Relaxed structures from a DFT study of C on As's site at the perfect screw dislocation in GaAs (F-43m)

They can include metastable forms and reference structures, such as a clean host or a free molecule. Learned potentials proposed many of the starting structures, and made any amorphous part.

The defect in the dipole's cell (As287CGa288, charge +1), relaxed in r2SCAN:
576
Lattice="21.2493 -19.6576 2.0034 20.655 19.6576 -2.0062 0 0 16.0337" pbc="T T T"
Ga 30.111 10.227 -0.976
As 27.781 9.456 -0.764
Ga 13.834 6.896 -0.672
As 13.839 9.35 -0.741
As 25.473 6.177 -0.574
Ga 16.153 10.181 -0.596
Ga 23.126 10.257 -0.575
As 16.151 12.635 -0.557
Ga 25.431 13.553 -0.599
As 18.511 6.125 -0.506
Ga 20.823 6.963 -0.492
As 20.811 9.42 -0.534
As 23.114 12.716 -0.512
Ga 18.458 13.475 -0.474
Ga 18.541 3.671 -0.358
As 18.435 15.93 -0.322
Ga 20.732 16.781 -0.298
Ga 30.278 0.335 -0.015
Ga 16.429 0.383 -0.04
Ga 40.715 0.397 0.028
As 20.653 19.232 -0.028
Ga 5.783 0.485 0.112
As 25.713 -3.649 0.387
Ga 14.121 -2.953 0.388
As 5.683 2.927 0.387
Ga 35.913 3.55 0.427
Ga 28.029 -2.806 0.468
As 33.613 2.623 0.573
Ga 7.998 3.705 0.623
As 11.852 -3.881 0.695
As 8.005 6.172 0.736
As 30.407 -6.92 0.836
Ga 11.811 -6.299 0.775
Ga 31.295 6.939 0.898
As 10.331 9.417 0.984
As 31.293 9.4 0.978
As 9.46 -6.973 1.116
Ga 10.324 6.954 1.065
Ga 32.7 -6.076 1.186
Ga 28.99 3.756 1.233
As 28.959 6.196 1.184
Ga 12.658 10.202 1.207
As 32.682 -3.583 1.265
As 12.723 2.79 1.334
Ga 26.623 10.269 1.285
As 15.013 6.097 1.377
Ga 24.31 6.991 1.441
As 17.321 9.381 1.426
As 24.3 9.449 1.412
As 26.618 12.734 1.358
Ga 14.971 13.46 1.429
Ga 7.038 -2.768 1.526
Ga 15.026 3.638 1.525
As 21.995 6.154 1.519
Ga 17.329 6.924 1.475
Ga 19.634 10.217 1.472
As 19.622 12.673 1.525
Ga 21.931 13.513 1.517
As 4.737 -3.642 1.582
Ga 35.017 -2.901 1.597
As 26.681 2.897 1.558
As 10.708 -0.565 1.664
As 19.717 2.852 1.681
Ga 22.022 3.696 1.664
As 21.894 15.967 1.68
As 34.799 -0.46 1.824
Ga 12.942 0.373 1.922
Ga 26.691 0.432 1.888
As 17.509 -0.448 2.03
As 24.401 -0.392 1.969
Ga 2.275 0.437 2.004
Ga 19.806 0.403 1.978
Ga 37.144 0.364 1.981
As 6.95 -0.33 2.097
As 19.997 -16.809 2.297
Ga 22.299 -15.954 2.31
As 22.208 -3.686 2.29
Ga 17.572 -2.903 2.282
Ga 24.515 -2.835 2.329
As 22.279 -13.498 2.45
As 19.924 -6.989 2.447
As 15.27 -3.749 2.409
As 37.142 2.805 2.384
Ga 4.527 3.733 2.409
Ga 17.603 -12.766 2.495
Ga 24.59 -12.658 2.522
As 17.613 -10.298 2.548
Ga 19.927 -9.451 2.498
Ga 15.279 -6.207 2.545
Ga 22.236 -6.143 2.45
As 15.288 -13.624 2.593
As 24.593 -10.199 2.552
As 26.916 -6.897 2.609
As 29.284 -3.622 2.611
Ga 10.609 -2.914 2.615
Ga 26.906 -9.352 2.685
Ga 30.136 0.517 2.712
As 9.17 3.019 2.725
Ga 32.474 3.594 2.691
Ga 12.966 -9.484 2.761
As 12.969 -7.031 2.775
Ga 29.247 -6.082 2.79
As 32.476 6.071 2.828
Ga 30.116 10.237 3.033
Ga 9.069 0.612 3.069
As 11.516 6.119 3.138
As 33.905 -7 3.19
Ga 8.29 -6.104 3.185
As 30.14 2.925 3.193
Ga 11.518 3.65 3.233
Ga 27.807 6.969 3.249
Ga 13.833 6.933 3.337
As 13.821 9.398 3.268
As 27.794 9.435 3.254
As 8.312 -3.631 3.36
Ga 31.591 -2.894 3.368
As 25.48 6.176 3.434
Ga 16.145 10.197 3.411
Ga 23.123 10.248 3.433
As 16.134 12.653 3.449
Ga 25.428 13.544 3.402
As 18.504 6.113 3.501
Ga 20.817 6.955 3.514
As 20.808 9.412 3.472
As 23.112 12.706 3.493
Ga 18.446 13.487 3.535
As 36.214 -3.745 3.572
Ga 3.539 -2.835 3.646
As 16.217 2.815 3.588
Ga 18.529 3.657 3.65
Ga 25.511 3.719 3.553
Ga 38.51 -2.901 3.696
As 23.202 2.884 3.682
As 18.414 15.944 3.691
Ga 20.715 16.791 3.717
As 38.42 -0.449 3.931
As 27.991 -0.331 3.862
As 3.377 -0.394 3.994
As 20.991 -0.419 3.997
Ga 33.893 0.336 4.035
Ga 16.265 0.374 3.973
Ga 23.283 0.432 3.962
Ga 40.718 0.399 3.993
As 20.611 19.241 3.995
As 13.936 -0.478 4.072
Ga 5.645 0.441 4.078
As 23.474 -16.77 4.29
Ga 18.8 -16.008 4.326
As 18.744 -3.723 4.297
Ga 21.047 -2.872 4.268
As 31.658 -0.567 4.325
Ga 18.763 -6.181 4.446
As 25.706 -3.634 4.393
Ga 14.076 -2.926 4.394
Ga 28.011 -2.76 4.446
As 5.703 2.911 4.398
As 18.791 -13.548 4.478
As 25.757 -13.469 4.532
Ga 21.103 -12.701 4.461
As 21.102 -10.241 4.504
Ga 23.417 -9.398 4.54
As 16.455 -7.023 4.533
As 23.415 -6.937 4.479
Ga 35.962 3.621 4.453
Ga 14.136 -12.779 4.638
Ga 16.454 -9.482 4.568
Ga 25.731 -6.094 4.57
As 33.666 2.764 4.623
Ga 28.07 -12.646 4.704
As 14.145 -10.322 4.714
As 28.074 -10.194 4.71
As 11.743 -3.664 4.681
Ga 7.99 3.839 4.684
Ga 11.759 -6.152 4.775
As 7.982 6.262 4.761
Ga 30.399 -9.411 4.942
As 30.412 -6.958 4.858
Ga 31.293 6.919 4.892
As 10.334 9.424 5
As 31.291 9.385 4.978
As 9.451 -6.953 5.132
Ga 10.327 6.966 5.075
Ga 32.765 -6.289 5.21
As 28.981 6.115 5.216
As 32.803 -3.88 5.3
Ga 28.995 3.633 5.312
Ga 12.659 10.199 5.263
Ga 26.614 10.271 5.282
As 12.716 2.741 5.371
As 15.006 6.084 5.38
Ga 24.307 6.983 5.446
As 17.319 9.377 5.426
As 24.297 9.442 5.418
As 26.603 12.728 5.365
Ga 7.058 -2.811 5.5
Ga 15.023 3.617 5.539
As 21.992 6.153 5.524
Ga 17.324 6.918 5.481
Ga 19.634 10.216 5.476
As 19.625 12.676 5.525
Ga 14.972 13.451 5.458
Ga 21.938 13.517 5.52
As 4.744 -3.658 5.582
Ga 35.07 -2.956 5.599
As 26.663 2.908 5.575
Ga 9.033 0.56 5.678
As 19.716 2.851 5.683
Ga 22.022 3.697 5.662
As 21.907 15.976 5.678
As 35.133 -0.507 5.936
Ga 19.795 0.399 5.944
Ga 26.806 0.468 5.853
As 17.508 -0.457 5.972
As 6.825 -0.388 6.028
As 24.481 -0.379 5.987
Ga 2.256 0.438 6.049
Ga 37.369 0.37 6.019
Ga 12.847 0.333 6.136
As 19.993 -16.81 6.295
Ga 22.296 -15.961 6.31
As 22.221 -3.676 6.307
Ga 17.563 -2.908 6.273
Ga 24.529 -2.823 6.347
As 15.263 -3.759 6.387
As 37.187 2.807 6.387
Ga 4.521 3.733 6.391
As 22.28 -13.504 6.455
Ga 17.622 -12.739 6.506
Ga 24.591 -12.66 6.53
Ga 19.935 -9.438 6.509
As 19.931 -6.978 6.461
Ga 15.277 -6.217 6.538
Ga 22.244 -6.135 6.463
As 15.311 -13.576 6.613
As 17.623 -10.279 6.562
As 24.587 -10.204 6.559
As 26.903 -6.92 6.612
As 29.232 -3.64 6.599
Ga 12.961 -9.491 6.733
Ga 26.905 -9.378 6.687
As 12.96 -7.032 6.722
As 9.164 2.875 6.658
Ga 29.222 -6.095 6.789
Ga 10.607 -3.015 6.826
Ga 32.439 3.624 6.765
As 32.463 6.092 6.845
As 31.657 -0.599 6.932
Ga 30.112 10.223 7.037
As 10.693 -0.588 7.084
As 11.502 6.109 7.142
Ga 8.269 -6.113 7.204
Ga 31.575 -3.015 7.198
Ga 11.473 3.646 7.208
Ga 27.792 6.993 7.227
As 27.784 9.446 7.246
As 33.902 -7.007 7.29
As 30.141 2.823 7.329
Ga 13.832 6.899 7.346
As 13.835 9.355 7.282
As 8.269 -3.653 7.4
As 25.477 6.172 7.439
Ga 16.153 10.179 7.42
Ga 23.127 10.255 7.438
Ga 25.432 13.551 7.414
As 18.511 6.124 7.508
Ga 20.824 6.961 7.522
As 20.811 9.419 7.479
As 16.15 12.632 7.458
As 23.114 12.715 7.502
Ga 18.457 13.476 7.542
As 36.2 -3.755 7.622
Ga 3.555 -2.826 7.646
As 16.241 2.821 7.601
Ga 25.497 3.716 7.587
Ga 38.497 -2.906 7.727
As 23.187 2.885 7.687
Ga 18.542 3.67 7.655
As 18.434 15.931 7.695
Ga 20.731 16.783 7.719
Ga 33.799 0.31 7.871
Ga 23.249 0.433 7.937
As 38.422 -0.46 8.038
As 3.472 -0.381 8.004
As 20.948 -0.417 7.99
As 27.829 -0.381 7.988
Ga 16.431 0.382 7.972
Ga 40.706 0.398 8.049
As 20.645 19.233 7.995
As 14.188 -0.501 8.058
Ga 5.777 0.485 8.129
As 23.464 -16.767 8.301
Ga 18.825 -15.992 8.336
As 18.726 -3.716 8.302
Ga 21.029 -2.868 8.27
As 25.714 -3.648 8.409
Ga 14.121 -2.954 8.402
Ga 30.054 0.519 8.421
As 5.68 2.927 8.405
Ga 35.975 3.602 8.446
As 18.805 -13.538 8.486
As 25.759 -13.467 8.544
Ga 21.114 -12.696 8.467
As 21.108 -10.239 8.512
As 16.441 -7.013 8.543
As 23.416 -6.941 8.49
Ga 18.753 -6.175 8.454
Ga 28.034 -2.803 8.513
Ga 16.446 -9.474 8.579
Ga 23.421 -9.397 8.55
Ga 25.731 -6.102 8.58
As 33.674 2.727 8.613
Ga 7.996 3.704 8.641
Ga 14.13 -12.754 8.653
Ga 28.066 -12.623 8.748
As 14.126 -10.289 8.724
As 28.074 -10.172 8.736
As 11.852 -3.882 8.71
Ga 11.811 -6.3 8.79
As 8.004 6.171 8.755
As 30.401 -6.929 8.864
Ga 31.295 6.944 8.913
Ga 30.405 -9.394 8.956
As 10.331 9.414 9.006
As 31.294 9.405 8.995
As 9.461 -6.976 9.131
Ga 10.324 6.952 9.084
Ga 32.703 -6.114 9.246
As 28.95 6.235 9.22
Ga 12.659 10.197 9.24
As 12.723 2.789 9.35
Ga 28.966 3.809 9.282
Ga 26.623 10.268 9.294
As 32.662 -3.628 9.381
As 15.014 6.095 9.393
As 17.323 9.379 9.441
As 24.3 9.448 9.426
As 26.618 12.733 9.37
Ga 14.979 13.448 9.449
Ga 7.038 -2.768 9.541
Ga 15.027 3.636 9.54
As 21.996 6.153 9.533
Ga 17.33 6.922 9.491
Ga 24.311 6.99 9.454
Ga 19.636 10.215 9.486
As 19.624 12.671 9.539
Ga 21.934 13.512 9.531
As 4.738 -3.643 9.596
Ga 35.006 -2.928 9.618
As 26.67 2.906 9.587
As 10.709 -0.566 9.679
As 19.716 2.852 9.696
Ga 22.021 3.696 9.678
As 21.896 15.967 9.695
Ga 12.943 0.372 9.937
Ga 26.619 0.441 9.917
As 34.835 -0.487 9.966
As 17.509 -0.448 10.043
As 24.351 -0.394 10
Ga 2.269 0.439 10.024
Ga 19.806 0.403 9.989
Ga 37.169 0.365 10.048
As 6.951 -0.331 10.112
As 19.998 -16.807 10.312
Ga 22.3 -15.952 10.326
As 22.201 -3.686 10.307
Ga 17.572 -2.902 10.297
Ga 24.505 -2.836 10.346
As 15.27 -3.749 10.424
As 37.161 2.811 10.408
Ga 4.526 3.736 10.427
As 22.281 -13.496 10.466
Ga 17.622 -12.746 10.512
Ga 24.592 -12.655 10.539
Ga 19.933 -9.443 10.515
As 19.925 -6.984 10.465
Ga 22.235 -6.142 10.469
As 15.31 -13.588 10.61
As 17.62 -10.285 10.566
As 24.595 -10.194 10.57
As 26.919 -6.887 10.629
Ga 15.28 -6.206 10.561
Ga 10.609 -2.914 10.63
Ga 26.908 -9.344 10.702
As 29.281 -3.59 10.657
As 9.17 3.018 10.741
Ga 12.968 -9.48 10.777
As 12.97 -7.028 10.792
Ga 29.251 -6.063 10.814
Ga 32.488 3.626 10.751
As 32.481 6.094 10.849
Ga 30.116 10.244 11.05
Ga 9.07 0.612 11.084
Ga 30.065 0.576 11.096
As 33.908 -7.006 11.243
Ga 8.29 -6.104 11.199
Ga 11.519 3.647 11.25
As 11.518 6.116 11.155
As 30.135 3.006 11.254
Ga 27.792 6.999 11.278
As 13.827 9.387 11.29
As 27.788 9.457 11.275
As 8.312 -3.631 11.375
Ga 13.836 6.925 11.355
Ga 16.15 10.192 11.429
Ga 23.124 10.248 11.448
Ga 25.429 13.543 11.416
Ga 31.563 -2.823 11.501
As 18.504 6.113 11.517
As 25.474 6.184 11.455
Ga 20.818 6.954 11.529
As 20.809 9.412 11.488
As 16.142 12.647 11.469
As 23.113 12.706 11.508
As 36.221 -3.762 11.586
As 16.217 2.814 11.603
Ga 25.501 3.728 11.581
Ga 18.452 13.482 11.551
Ga 38.512 -2.907 11.717
Ga 3.541 -2.836 11.66
As 23.194 2.889 11.702
Ga 18.53 3.656 11.666
As 18.421 15.938 11.706
Ga 20.72 16.788 11.732
As 27.89 -0.338 11.906
As 38.422 -0.456 11.987
As 3.38 -0.395 12.008
As 20.972 -0.419 12.019
Ga 16.266 0.374 11.988
Ga 23.254 0.439 11.992
Ga 40.719 0.399 12.026
As 20.625 19.239 12.015
As 13.937 -0.478 12.089
Ga 33.826 0.334 12.141
Ga 5.647 0.442 12.092
As 23.472 -16.769 12.308
Ga 18.816 -16.004 12.347
As 18.741 -3.722 12.315
Ga 21.042 -2.871 12.286
As 25.692 -3.631 12.411
Ga 14.077 -2.925 12.411
As 5.703 2.912 12.414
As 18.798 -13.544 12.496
As 25.758 -13.466 12.55
Ga 21.109 -12.697 12.479
As 21.106 -10.238 12.522
As 23.415 -6.935 12.497
Ga 18.763 -6.179 12.464
Ga 27.994 -2.767 12.504
Ga 35.977 3.626 12.47
Ga 16.457 -9.477 12.587
Ga 23.42 -9.394 12.558
As 16.454 -7.019 12.551
Ga 25.73 -6.088 12.59
Ga 14.147 -12.767 12.659
Ga 28.07 -12.641 12.722
As 14.147 -10.313 12.732
As 28.076 -10.187 12.728
As 11.743 -3.662 12.697
As 33.682 2.775 12.659
Ga 7.991 3.839 12.7
Ga 11.76 -6.149 12.792
As 31.619 -0.527 12.754
As 7.983 6.263 12.777
As 30.416 -6.948 12.875
Ga 31.29 6.933 12.917
Ga 30.4 -9.403 12.96
As 10.336 9.424 13.014
As 31.29 9.396 12.997
As 9.451 -6.948 13.149
Ga 10.329 6.966 13.09
As 28.969 6.154 13.244
Ga 32.755 -6.255 13.251
Ga 12.662 10.197 13.278
Ga 26.61 10.281 13.306
As 32.792 -3.839 13.38
As 12.717 2.739 13.388
Ga 28.984 3.687 13.35
As 15.009 6.079 13.397
As 17.322 9.376 13.445
As 24.294 9.447 13.438
As 26.601 12.735 13.385
Ga 7.059 -2.811 13.515
As 21.989 6.156 13.543
Ga 17.326 6.916 13.499
Ga 24.302 6.989 13.467
Ga 19.637 10.215 13.493
As 19.628 12.673 13.544
Ga 14.979 13.454 13.474
Ga 21.94 13.516 13.537
As 4.745 -3.658 13.596
Ga 35.076 -2.972 13.604
As 26.66 2.916 13.598
Ga 15.025 3.613 13.557
Ga 9.035 0.559 13.692
As 19.713 2.852 13.702
Ga 22.017 3.701 13.684
As 21.909 15.974 13.695
Ga 26.768 0.473 13.911
As 17.503 -0.456 13.993
As 35.105 -0.541 13.979
As 6.827 -0.388 14.042
As 24.455 -0.376 14.013
Ga 19.787 0.401 13.969
Ga 2.265 0.438 14.066
Ga 37.335 0.369 14.063
Ga 12.848 0.332 14.154
As 19.997 -16.809 14.319
Ga 22.299 -15.959 14.331
As 22.214 -3.676 14.325
Ga 17.562 -2.907 14.292
As 15.262 -3.758 14.406
Ga 24.519 -2.822 14.367
As 37.177 2.803 14.413
Ga 4.524 3.734 14.408
As 22.285 -13.5 14.474
Ga 17.626 -12.737 14.524
Ga 24.597 -12.652 14.548
Ga 19.936 -9.437 14.527
As 19.931 -6.977 14.479
Ga 22.243 -6.135 14.481
As 15.316 -13.573 14.632
As 17.625 -10.277 14.579
As 24.598 -10.192 14.577
As 26.928 -6.891 14.627
Ga 15.277 -6.215 14.557
As 29.287 -3.57 14.601
Ga 26.917 -9.356 14.704
As 12.96 -7.029 14.74
As 9.165 2.875 14.674
Ga 12.963 -9.486 14.752
Ga 29.253 -6.039 14.8
Ga 10.608 -3.013 14.844
Ga 32.438 3.637 14.782
C 31.697 -0.636 14.926
As 32.464 6.099 14.862
As 10.693 -0.587 15.102
Ga 8.269 -6.11 15.222
Ga 31.601 -2.647 15.17
Ga 11.473 3.646 15.225
As 11.503 6.109 15.158
As 33.911 -7.01 15.301
As 30.162 2.776 15.288
Ga 27.785 7.007 15.257
As 8.269 -3.651 15.417
As 36.208 -3.757 15.636
As 16.241 2.821 15.621
Ga 25.494 3.721 15.606
Ga 38.501 -2.914 15.739
Ga 3.558 -2.828 15.662
Ga 33.473 0.132 15.73
As 23.185 2.887 15.706
As 38.437 -0.467 16.047
As 3.479 -0.382 16.021
As 20.945 -0.416 16.013
As 27.908 -0.381 15.968
Ga 23.245 0.435 15.969
As 14.187 -0.5 16.078
As 23.467 -16.767 16.32
As 18.725 -3.716 16.321
Ga 21.028 -2.868 16.291
Ga 18.819 -15.997 16.359
As 18.802 -13.543 16.504
Ga 21.111 -12.698 16.485
As 21.108 -10.24 16.529
As 23.418 -6.941 16.505
Ga 18.753 -6.176 16.472
As 25.762 -13.465 16.561
Ga 16.446 -9.475 16.597
Ga 23.421 -9.398 16.566
As 16.442 -7.014 16.561
Ga 25.735 -6.103 16.593
Ga 14.131 -12.755 16.673
As 14.127 -10.29 16.741
Ga 28.068 -12.619 16.763
As 28.078 -10.167 16.751
Ga 30.409 -9.386 16.965
